Relaxed structures from a DFT study of Ni(EtCp)2 adsorbed on α-cristobalite SiO2(101) with 4.9 single silanols per nm²

They can include metastable forms and reference structures, such as a clean host or a free molecule. Learned potentials proposed many of the starting structures, and made any amorphous part.

A slab (C14H34NiO64Si32, net moment 2 μB), relaxed in r2SCAN+rVV10 with the first 40 atoms held:
145
Lattice="12.8567 0 0 -2.0524 12.6918 0 0 0 32" pbc="T T F"
H 7.08 2.814 5
H 3.353 5.987 5
H -0.375 9.16 5
H 8.755 12.333 5
H 1.73 0.184 5.474
H 10.859 3.357 5.474
H 7.132 6.53 5.474
H 3.405 9.703 5.474
O 5.86 1.102 6.332
O 2.133 4.275 6.332
O 11.262 7.448 6.332
O 7.535 10.621 6.332
Si 6.589 2.542 6.355
Si 2.862 5.715 6.355
Si -0.866 8.888 6.355
Si 8.264 12.061 6.355
Si 2.254 0.294 6.843
O 9.267 0.518 6.773
Si 11.383 3.467 6.843
O 5.539 3.691 6.773
Si 7.656 6.64 6.843
O 1.812 6.864 6.773
Si 3.929 9.813 6.843
O 10.941 10.037 6.773
O 0 2.816 6.898
O 9.129 5.989 6.898
O 5.402 9.162 6.898
O 1.675 12.335 6.898
Si 5.232 0.017 7.345
O 2.383 1.84 7.29
Si 1.505 3.19 7.345
O 11.512 5.013 7.29
Si 10.634 6.363 7.345
O 7.785 8.186 7.29
Si 6.907 9.536 7.345
O 4.058 11.358 7.29
O 7.806 2.577 7.414
O 4.078 5.75 7.414
O 0.351 8.923 7.414
O 9.48 12.096 7.414
Si 9.106 1.72 7.854
O 10.408 2.675 7.865
Si 5.373 4.891 7.851
O 6.68 5.842 7.866
Si 1.653 8.067 7.851
O 2.954 9.023 7.862
Si 10.779 11.235 7.852
O -0.776 12.193 7.864
O 5.27 0.664 8.82
O 1.49 3.83 8.828
O 10.672 6.994 8.827
O 6.935 10.176 8.825
O 5.134 4.322 9.344
O 10.586 10.635 9.339
O 8.924 1.159 9.361
O 1.482 7.503 9.354
Si 4.58 0.416 10.25
O 9.185 5.354 10.235
O 5.507 8.493 10.243
O 1.727 11.701 10.205
O 0.051 2.203 10.303
Si 0.842 3.618 10.291
Si 10 6.755 10.269
Si 6.276 9.919 10.269
O 3.57 1.628 10.576
O 8.983 7.974 10.577
O 5.251 11.122 10.607
O -0.153 4.834 10.652
Si 9.38 1.372 10.902
Si 5.638 4.503 10.87
Si 1.957 7.734 10.886
Si 11.063 10.862 10.871
O 7.108 3.86 11.032
O 3.424 7.116 11.149
O -0.317 10.262 11.122
O 10.845 0.762 11.178
O 2.085 9.305 11.248
O -1.687 12.434 11.203
O 9.474 2.936 11.302
Si 8.628 4.313 11.343
O 5.78 6.062 11.273
O 5.733 0.41 11.387
Si 12.403 1.118 11.402
O 2.038 3.628 11.38
O 11.138 6.769 11.412
Si 4.977 7.46 11.384
O 7.434 9.946 11.399
Si 1.223 10.664 11.352
Si 3.33 2.734 11.737
Si 8.757 9.076 11.742
Si 5.008 12.25 11.743
O 8.318 0.574 11.837
O 4.616 3.714 11.85
Si -0.36 5.967 11.804
O 0.892 6.987 11.835
O 10.021 10.082 11.836
O 8.791 5.106 12.756
O 5.225 8.146 12.844
O 1.437 11.379 12.806
O -0.22 1.692 12.901
O 2.965 1.975 13.132
O 8.419 8.323 13.147
H 3.254 1.058 13.219
H 0.695 1.864 13.164
H 6.139 8.114 13.161
H 2.333 11.323 13.165
O 4.677 11.529 13.169
O -0.468 5.345 13.288
H 8.771 7.429 13.254
H 5.025 10.64 13.304
H 11.596 4.856 13.537
H 6.402 2.094 13.609
H 8.705 4.571 13.563
H 8.8 1.9 13.89
H 7.784 11.056 13.984
H 10.361 0.019 14.309
H 11.298 2.717 14.422
C 9.071 2.694 14.569
H 5.058 2.041 14.74
C 6.144 2.09 14.671
C 8.11 11.74 14.768
C 10.399 3.134 14.852
H 6.234 4.225 14.882
H 6.562 1.184 15.115
H 9.053 11.357 15.162
C 6.664 3.339 15.367
C 8.159 3.455 15.365
H 6.084 12.105 15.404
C 10.314 4.164 15.829
C 7.047 11.848 15.856
C 8.941 4.358 16.146
H 11.148 4.691 16.267
H 6.905 10.863 16.319
H 6.307 3.369 16.402
Ni 9.519 2.297 16.619
C 9.405 0.153 16.931
H 11.63 0.341 16.892
H 8.549 5.06 16.867
C 10.687 0.624 17.334
H 7.37 0.691 17.675
C 8.44 0.819 17.744
C 10.514 1.566 18.387
C 9.123 1.685 18.643
H 11.302 2.107 18.888
H 8.664 2.331 19.375

A slab (C14H34NiO64Si32, net moment 2 μB), relaxed in r2SCAN+rVV10 with the first 40 atoms held:
145
Lattice="12.8567 0 0 -2.0524 12.6918 0 0 0 32" pbc="T T F"
H 7.08 2.814 5
H 3.353 5.987 5
H -0.375 9.16 5
H 8.755 12.333 5
H 1.73 0.184 5.474
H 10.859 3.357 5.474
H 7.132 6.53 5.474
H 3.405 9.703 5.474
O 5.86 1.102 6.332
O 2.133 4.275 6.332
O 11.262 7.448 6.332
O 7.535 10.621 6.332
Si 6.589 2.542 6.355
Si 2.862 5.715 6.355
Si -0.866 8.888 6.355
Si 8.264 12.061 6.355
Si 2.254 0.294 6.843
O 9.267 0.518 6.773
Si 11.383 3.467 6.843
O 5.539 3.691 6.773
Si 7.656 6.64 6.843
O 1.812 6.864 6.773
Si 3.929 9.813 6.843
O 10.941 10.037 6.773
O 0 2.816 6.898
O 9.129 5.989 6.898
O 5.402 9.162 6.898
O 1.675 12.335 6.898
Si 5.232 0.017 7.345
O 2.383 1.84 7.29
Si 1.505 3.19 7.345
O 11.512 5.013 7.29
Si 10.634 6.363 7.345
O 7.785 8.186 7.29
Si 6.907 9.536 7.345
O 4.058 11.358 7.29
O 7.806 2.577 7.414
O 4.078 5.75 7.414
O 0.351 8.923 7.414
O 9.48 12.096 7.414
Si 9.105 1.717 7.852
O 10.406 2.674 7.864
Si 5.378 4.893 7.853
O 6.68 5.848 7.864
Si 1.647 8.064 7.851
O 2.953 9.015 7.866
Si 10.782 11.24 7.852
O -0.774 12.196 7.862
O 5.259 0.655 8.826
O 1.543 3.842 8.817
O 10.622 6.997 8.831
O 6.943 10.167 8.827
O 8.914 1.123 9.342
O 1.412 7.492 9.343
O 5.19 4.324 9.356
O 10.613 10.677 9.355
O 0.054 2.185 10.201
Si 0.851 3.594 10.245
O 5.465 8.526 10.245
O 1.781 11.665 10.247
Si 4.597 0.401 10.27
O 9.176 5.382 10.313
Si 9.976 6.791 10.296
Si 6.275 9.93 10.271
O 3.567 1.601 10.604
O -0.163 4.803 10.569
O 5.259 11.151 10.579
O 8.987 8.014 10.652
Si 9.389 1.353 10.874
Si 5.649 4.535 10.895
Si 1.915 7.676 10.87
Si 11.087 10.912 10.888
O 3.386 7.039 11.038
O 10.865 0.752 11.127
O 9.498 2.924 11.211
O 7.115 3.922 11.165
O -0.304 10.293 11.153
O -1.643 12.484 11.246
O 5.746 6.099 11.288
Si 4.91 7.48 11.349
O 2.051 9.234 11.27
O 5.756 0.431 11.402
Si 12.407 1.152 11.351
O 2.004 3.595 11.381
Si 8.666 4.294 11.405
O 11.168 6.792 11.391
O 7.416 9.948 11.412
Si 1.25 10.632 11.387
Si 3.324 2.732 11.736
Si -0.39 5.902 11.74
Si 5.03 12.257 11.739
O 8.343 0.574 11.836
O 4.595 3.73 11.831
O 0.894 6.883 11.848
Si 8.774 9.146 11.804
O 10.023 10.169 11.839
O -0.229 1.871 12.802
O 5.095 8.263 12.763
O 8.866 4.866 12.91
O 1.501 11.309 12.85
O -0.722 5.132 13.137
O 4.7 11.506 13.149
H 0.671 1.816 13.153
O 2.961 2.022 13.159
H -0.495 4.194 13.182
H 9.772 5.058 13.184
H 2.416 11.284 13.164
O 8.661 8.52 13.286
H 5.068 10.62 13.259
H 3.378 1.176 13.354
H 3.13 5.654 13.376
H 7.878 8.007 13.518
H 4.954 7.775 13.592
H 6.147 4.677 13.845
C 3.326 5.412 14.429
H 3.403 4.321 14.467
C 5.939 5.537 14.462
H 6.069 1.01 14.575
H 5.267 2.588 14.612
C 4.642 6.003 14.84
H 1.226 5.398 14.953
H 7.986 6.25 14.974
C 6.918 6.38 15.057
C 5.638 1.769 15.23
H 1.996 6.958 15.181
C 2.149 5.88 15.274
H 4.781 1.322 15.74
H 7.553 2.641 15.692
C 4.842 7.146 15.681
C 6.242 7.373 15.814
C 6.677 2.263 16.229
H 4.062 7.715 16.163
H 2.311 5.653 16.33
H 6.705 8.149 16.404
Ni 5.76 5.382 16.583
H 7.037 1.415 16.825
H 3.954 3.173 17.047
C 6.181 3.328 17.159
C 4.827 3.647 17.468
C 7.002 4.224 17.905
H 8.081 4.254 17.873
C 4.817 4.725 18.4
C 6.165 5.08 18.671
H 3.939 5.197 18.814
H 6.496 5.87 19.328

A slab (C14H34NiO64Si32, net moment 2 μB), relaxed in r2SCAN+rVV10 with the first 40 atoms held:
145
Lattice="12.8567 0 0 -2.0524 12.6918 0 0 0 32" pbc="T T F"
H 7.08 2.814 5
H 3.353 5.987 5
H -0.375 9.16 5
H 8.755 12.333 5
H 1.73 0.184 5.474
H 10.859 3.357 5.474
H 7.132 6.53 5.474
H 3.405 9.703 5.474
O 5.86 1.102 6.332
O 2.133 4.275 6.332
O 11.262 7.448 6.332
O 7.535 10.621 6.332
Si 6.589 2.542 6.355
Si 2.862 5.715 6.355
Si -0.866 8.888 6.355
Si 8.264 12.061 6.355
Si 2.254 0.294 6.843
O 9.267 0.518 6.773
Si 11.383 3.467 6.843
O 5.539 3.691 6.773
Si 7.656 6.64 6.843
O 1.812 6.864 6.773
Si 3.929 9.813 6.843
O 10.941 10.037 6.773
O 0 2.816 6.898
O 9.129 5.989 6.898
O 5.402 9.162 6.898
O 1.675 12.335 6.898
Si 5.232 0.017 7.345
O 2.383 1.84 7.29
Si 1.505 3.19 7.345
O 11.512 5.013 7.29
Si 10.634 6.363 7.345
O 7.785 8.186 7.29
Si 6.907 9.536 7.345
O 4.058 11.358 7.29
O 7.806 2.577 7.414
O 4.078 5.75 7.414
O 0.351 8.923 7.414
O 9.48 12.096 7.414
Si 9.106 1.719 7.852
O 10.407 2.675 7.865
Si 5.374 4.892 7.851
O 6.681 5.842 7.866
Si 1.653 8.067 7.852
O 2.954 9.023 7.862
Si 10.779 11.236 7.851
O -0.776 12.193 7.864
O 5.276 0.66 8.821
O 1.495 3.825 8.83
O 10.666 6.993 8.828
O 6.938 10.177 8.824
O 5.139 4.325 9.347
O 10.584 10.644 9.342
O 8.917 1.144 9.351
O 1.48 7.508 9.357
O 9.195 5.348 10.25
O 5.52 8.479 10.234
O 1.734 11.692 10.202
Si 4.588 0.407 10.251
O 0.053 2.196 10.3
Si 0.849 3.609 10.293
Si 10.004 6.752 10.275
Si 6.276 9.912 10.265
O 3.574 1.617 10.576
O 8.986 7.968 10.591
O 5.236 11.102 10.602
O -0.144 4.827 10.655
Si 9.378 1.354 10.889
Si 5.642 4.502 10.874
Si 1.956 7.733 10.889
Si 11.063 10.867 10.873
O 7.114 3.865 11.037
O 3.426 7.118 11.142
O -0.318 10.262 11.116
O 10.845 0.744 11.159
O -1.681 12.436 11.22
O 9.473 2.918 11.28
O 5.777 6.058 11.287
O 2.082 9.302 11.261
O 5.736 0.397 11.394
Si 12.396 1.117 11.4
O 2.042 3.608 11.387
Si 8.639 4.299 11.351
O 11.15 6.768 11.412
Si 4.979 7.459 11.38
O 7.432 9.947 11.398
Si 1.222 10.663 11.351
Si 3.34 2.72 11.741
Si 8.756 9.081 11.744
Si 5.01 12.231 11.741
O 8.325 0.547 11.823
O 4.622 3.705 11.849
Si -0.354 5.96 11.806
O 0.899 6.98 11.839
O 10.021 10.086 11.835
O 8.826 5.072 12.77
O 5.221 8.161 12.835
O 1.426 11.389 12.803
O -0.261 1.706 12.898
O 3.005 1.954 13.14
H 3.223 1.014 13.183
H 0.646 1.89 13.176
H 6.131 8.127 13.161
O 8.418 8.347 13.16
H 2.316 11.326 13.173
O 4.698 11.507 13.17
O -0.467 5.335 13.288
H 8.803 7.473 13.295
H 4.997 10.595 13.27
H 6.807 2.522 13.355
H 11.615 4.809 13.517
H 8.683 4.574 13.592
H 9.786 1.491 13.778
H 7.044 1.175 14.437
C 6.994 2.269 14.406
C 9.608 2.338 14.423
H 9.295 10.917 14.412
C 8.325 2.82 14.826
H 9.42 12.641 14.778
H 4.894 2.312 14.927
H 11.675 2.976 14.958
H 7.051 11.764 15.034
C 10.611 3.128 15.051
H 5.711 3.845 15.171
C 9.2 11.66 15.204
C 5.83 2.762 15.254
C 8.557 3.917 15.718
C 7.805 11.622 15.817
C 9.962 4.103 15.855
H 9.966 11.44 15.951
H 7.793 4.484 16.228
H 7.62 10.622 16.228
H 5.984 2.52 16.308
Ni 9.432 2.078 16.524
H 10.446 4.84 16.476
C 7.575 12.639 16.893
H 7.401 0.073 16.957
C 8.355 0.404 17.345
H 11.681 0.568 17.515
C 10.613 0.659 17.636
C 8.554 1.383 18.358
C 9.954 1.542 18.537
H 7.78 1.919 18.885
H 10.433 2.22 19.227

A slab (C14H34NiO64Si32, net moment 2 μB), relaxed in r2SCAN+rVV10 with the first 40 atoms held:
145
Lattice="12.8567 0 0 -2.0524 12.6918 0 0 0 32" pbc="T T F"
H 7.08 2.814 5
H 3.353 5.987 5
H -0.375 9.16 5
H 8.755 12.333 5
H 1.73 0.184 5.474
H 10.859 3.357 5.474
H 7.132 6.53 5.474
H 3.405 9.703 5.474
O 5.86 1.102 6.332
O 2.133 4.275 6.332
O 11.262 7.448 6.332
O 7.535 10.621 6.332
Si 6.589 2.542 6.355
Si 2.862 5.715 6.355
Si -0.866 8.888 6.355
Si 8.264 12.061 6.355
Si 2.254 0.294 6.843
O 9.267 0.518 6.773
Si 11.383 3.467 6.843
O 5.539 3.691 6.773
Si 7.656 6.64 6.843
O 1.812 6.864 6.773
Si 3.929 9.813 6.843
O 10.941 10.037 6.773
O 0 2.816 6.898
O 9.129 5.989 6.898
O 5.402 9.162 6.898
O 1.675 12.335 6.898
Si 5.232 0.017 7.345
O 2.383 1.84 7.29
Si 1.505 3.19 7.345
O 11.512 5.013 7.29
Si 10.634 6.363 7.345
O 7.785 8.186 7.29
Si 6.907 9.536 7.345
O 4.058 11.358 7.29
O 7.806 2.577 7.414
O 4.078 5.75 7.414
O 0.351 8.923 7.414
O 9.48 12.096 7.414
Si 9.105 1.718 7.851
O 10.407 2.674 7.864
Si 5.378 4.892 7.852
O 6.679 5.848 7.864
Si 1.647 8.064 7.85
O 2.953 9.016 7.865
Si 10.782 11.239 7.852
O -0.774 12.196 7.862
O 5.259 0.655 8.826
O 1.539 3.835 8.821
O 10.625 7.003 8.827
O 6.938 10.166 8.829
O 8.913 1.13 9.344
O 1.416 7.491 9.343
O 5.191 4.315 9.351
O 10.611 10.674 9.355
O 0.061 2.175 10.213
O 5.455 8.53 10.249
O 1.78 11.662 10.245
Si 4.597 0.398 10.269
Si 0.854 3.586 10.254
O 9.183 5.366 10.284
Si 9.972 6.783 10.286
Si 6.272 9.929 10.275
O 3.566 1.597 10.604
O -0.162 4.793 10.584
O 8.971 7.996 10.643
O 5.26 11.15 10.591
Si 9.392 1.353 10.875
Si 5.653 4.532 10.888
Si 1.916 7.673 10.87
Si 11.084 10.898 10.889
O 3.383 7.03 11.046
O 10.865 0.747 11.124
O -0.304 10.284 11.149
O 9.502 2.922 11.227
O 7.119 3.921 11.161
O 5.752 6.098 11.269
Si 4.908 7.475 11.348
O 2.055 9.232 11.27
O -1.649 12.468 11.255
O 5.754 0.432 11.402
Si 12.408 1.14 11.359
O 2.008 3.588 11.39
Si 8.671 4.296 11.394
O 11.16 6.788 11.383
O 7.417 9.938 11.413
Si 1.25 10.628 11.384
Si 3.332 2.728 11.739
Si -0.398 5.903 11.742
Si 5.028 12.26 11.746
O 8.345 0.574 11.834
O 4.597 3.733 11.827
O 0.885 6.888 11.842
Si 8.77 9.125 11.8
O 10.023 10.144 11.836
O -0.235 1.851 12.814
O 5.098 8.239 12.774
O 1.497 11.31 12.846
O 8.863 4.907 12.885
O -0.741 5.159 13.148
H 0.661 1.791 13.172
O 2.996 2.017 13.169
H -0.467 4.239 13.241
H 9.764 5.091 13.179
H 2.41 11.281 13.164
O 4.694 11.527 13.162
H 3.372 1.143 13.327
O 8.658 8.486 13.277
H 5.092 10.66 13.307
H 7.911 7.911 13.474
H 4.929 7.692 13.56
H 6.609 5.001 13.789
H 3.924 5.295 13.764
H 8.097 1.544 14.239
H 5.719 2.239 14.239
H 1.767 6.13 14.266
C 4.607 5.78 14.445
C 6.024 5.615 14.456
H 7.966 3.153 14.954
C 7.697 2.102 15.085
C 6.187 1.931 15.182
H 5.952 0.865 15.298
C 1.761 6.191 15.355
H 2.704 8.119 15.445
C 6.542 6.384 15.531
C 4.243 6.653 15.519
H 1.89 5.181 15.75
H 0.775 6.552 15.651
H 3.396 2.658 15.76
H 7.581 6.447 15.82
C 2.86 7.116 15.862
H 8.193 1.736 15.987
C 5.448 7.015 16.188
C 5.556 2.696 16.307
Ni 5.205 4.836 16.268
C 4.164 2.96 16.458
H 2.787 7.233 16.948
H 5.512 7.653 17.057
C 6.22 3.313 17.407
H 7.285 3.321 17.578
C 3.971 3.728 17.64
H 3.026 4.092 18.015
C 5.245 3.948 18.228
H 5.442 4.508 19.129

The free adsorbate (C14H18Ni, net moment 2 μB), relaxed in r2SCAN+rVV10:
33
C14H18Ni
Ni 0.585 0.579 0.581
C -0.501 -0.9 1.72
C 0.482 -1.561 0.927
C 0.212 -2.593 -0.122
C 1.306 -2.71 -1.176
C 1.753 -1.072 1.346
C 1.553 -0.125 2.388
C 0.158 -0.02 2.62
H -1.569 -1.044 1.64
H -0.744 -2.365 -0.604
H 0.074 -3.567 0.363
H 1.035 -3.441 -1.939
H 1.476 -1.749 -1.666
H 2.25 -3.031 -0.733
H 2.707 -1.356 0.93
H 2.325 0.433 2.894
H -0.32 0.633 3.335
C 0.138 1.077 -1.48
C -0.757 1.788 -0.63
C -2.252 1.702 -0.612
C -2.811 0.426 -1.226
C 0.036 2.631 0.201
C 1.403 2.448 -0.139
C 1.467 1.484 -1.178
H -0.143 0.341 -2.218
H -2.599 1.8 0.422
H -2.663 2.568 -1.146
H -2.413 -0.456 -0.72
H -2.552 0.349 -2.283
H -3.899 0.401 -1.15
H -0.346 3.288 0.969
H 2.245 2.935 0.328
H 2.366 1.109 -1.643
